Relaxed surfaces of TeS2 (P2/c)

Miller indices refer to the conventional cell with roughly a = 4.9 Å, b = 4.2 Å, c = 8.1 Å, beta = 90.5°. A slab's termination, or an adsorbate's site, needn't be the most stable one. Unless it was free, the lattice is the bulk crystal's, which may come from another functional.

A (001) slab (8 S and 4 Te atoms), relaxed in r2SCAN+D4:
12
Lattice="4.0785 0 0 0 4.8831 0 0 0 28.4825" pbc="T T F"
S 2.995 2.944 7.116
Te 0.464 4.703 7.893
S 2.998 1.572 8.673
S 1.084 3.068 11.363
Te 3.604 4.823 12.14
S 1.085 1.694 12.917
S 2.994 3.189 15.566
Te 0.474 0.061 16.342
S 2.994 1.815 17.119
S 1.081 3.311 19.809
Te 3.615 0.18 20.59
S 1.084 1.939 21.366
